Relaxed surfaces of TlAc3O3 (C2/m)

Miller indices refer to the conventional cell with roughly a = 15.3 Å, b = 4.2 Å, c = 13.1 Å, beta = 121.8°. A slab's termination, or an adsorbate's site, needn't be the most stable one. Unless it was free, the lattice is the bulk crystal's, which may come from another functional.

A (100) slab (12 Ac, 12 O and 4 Tl atoms), relaxed in RPBE:
28
Lattice="4.2169 0 0 0 13.2706 0 0 0 27.4407" pbc="T T F"
O 0 8.005 7.933
Ac 2.108 6.997 8.651
Ac 0 10.282 8.677
Ac 2.108 0.675 8.965
Tl 0 3.841 9.045
O 0 12.762 9.494
O 2.108 9.599 9.653
O 2.108 0.668 11.325
Tl 0 6.285 11.606
Ac 2.108 3.232 12.096
Ac 2.108 9.128 12.16
Ac 0 13.084 12.245
O 0 10.428 12.632
O 0 2.191 12.957
O 2.108 3.806 14.483
O 2.108 8.839 14.808
Ac 2.108 6.183 15.195
Ac 0 2.764 15.345
Ac 0 10.139 15.28
Tl 2.108 12.982 15.835
O 0 5.328 16.116
O 0 9.668 17.788
O 2.108 6.505 17.946
Tl 2.108 2.156 18.395
Ac 0 5.321 18.476
Ac 2.108 8.985 18.764
Ac 0 12.27 18.79
O 2.108 11.262 19.507

A (100) slab with H added as an adsorbate (24 Ac, 1 H, 24 O and 8 Tl atoms), relaxed in RPBE with the first 40 atoms held:
57
Lattice="8.4338 0 0 0 13.2706 0 0 0 27.4407" pbc="T T F"
O 0 8.005 6.683
O 4.217 8.005 6.683
Ac 2.108 6.997 7.401
Ac 6.325 6.997 7.401
Ac 0 10.282 7.427
Ac 4.217 10.282 7.427
Ac 2.108 0.675 7.715
Ac 6.325 0.675 7.715
Tl 0 3.841 7.795
Tl 4.217 3.841 7.795
O 0 12.762 8.244
O 4.217 12.762 8.244
O 2.108 9.599 8.403
O 6.325 9.599 8.403
O 2.108 0.668 10.075
O 6.325 0.668 10.075
Tl 0 6.285 10.356
Tl 4.217 6.285 10.356
Ac 2.108 3.232 10.846
Ac 6.325 3.232 10.846
Ac 2.108 9.128 10.91
Ac 6.325 9.128 10.91
Ac 0 13.084 10.995
Ac 4.217 13.084 10.995
O 0 10.428 11.382
O 4.217 10.428 11.382
O 0 2.191 11.707
O 4.217 2.191 11.707
O 2.108 3.806 13.233
O 6.325 3.806 13.233
O 2.108 8.839 13.558
O 6.325 8.839 13.558
Ac 2.108 6.183 13.945
Ac 6.325 6.183 13.945
Ac 0 10.139 14.03
Ac 4.217 10.139 14.03
Ac 0 2.764 14.095
Ac 4.217 2.764 14.095
Tl 2.108 12.982 14.585
Tl 6.325 12.982 14.585
O 4.217 5.331 14.846
O 0 5.317 14.868
O 0 9.707 16.498
O 4.217 9.694 16.549
O 2.121 6.506 16.667
O 6.312 6.506 16.667
Tl 2.223 2.151 17.17
Tl 6.21 2.151 17.17
Ac 4.217 5.32 17.21
Ac 0 5.387 17.23
Ac 2.068 8.957 17.537
Ac 6.366 8.957 17.537
Ac 0 12.27 17.545
Ac 4.217 12.198 17.563
O 2.077 11.242 18.288
O 6.357 11.242 18.288
H 0 7.604 18.597

A (100) slab with OH added as an adsorbate (24 Ac, 1 H, 25 O and 8 Tl atoms), relaxed in RPBE with the first 40 atoms held:
58
Lattice="8.4338 0 0 0 13.2706 0 0 0 27.4407" pbc="T T F"
O 0 8.005 6.683
O 4.217 8.005 6.683
Ac 2.108 6.997 7.401
Ac 6.325 6.997 7.401
Ac 0 10.282 7.427
Ac 4.217 10.282 7.427
Ac 2.108 0.675 7.715
Ac 6.325 0.675 7.715
Tl 0 3.841 7.795
Tl 4.217 3.841 7.795
O 0 12.762 8.244
O 4.217 12.762 8.244
O 2.108 9.599 8.403
O 6.325 9.599 8.403
O 2.108 0.668 10.075
O 6.325 0.668 10.075
Tl 0 6.285 10.356
Tl 4.217 6.285 10.356
Ac 2.108 3.232 10.846
Ac 6.325 3.232 10.846
Ac 2.108 9.128 10.91
Ac 6.325 9.128 10.91
Ac 0 13.084 10.995
Ac 4.217 13.084 10.995
O 0 10.428 11.382
O 4.217 10.428 11.382
O 0 2.191 11.707
O 4.217 2.191 11.707
O 2.108 3.806 13.233
O 6.325 3.806 13.233
O 2.108 8.839 13.558
O 6.325 8.839 13.558
Ac 2.108 6.183 13.945
Ac 6.325 6.183 13.945
Ac 0 10.139 14.03
Ac 4.217 10.139 14.03
Ac 0 2.764 14.095
Ac 4.217 2.764 14.095
Tl 2.108 12.982 14.585
Tl 6.325 12.982 14.585
O 4.217 5.327 14.839
O -0.001 5.293 14.87
O 8.432 9.705 16.485
O 2.117 6.511 16.627
O 6.317 6.512 16.631
O 4.219 9.713 16.557
Tl 2.263 2.156 17.173
Tl 6.171 2.155 17.174
Ac 4.217 5.329 17.202
Ac 0.001 5.393 17.236
Ac 2.062 8.946 17.55
Ac 0 12.271 17.542
Ac 6.373 8.945 17.556
Ac 4.218 12.181 17.559
O 2.069 11.245 18.283
O 6.365 11.246 18.284
O 0.002 7.623 18.77
H 0 7.515 19.735
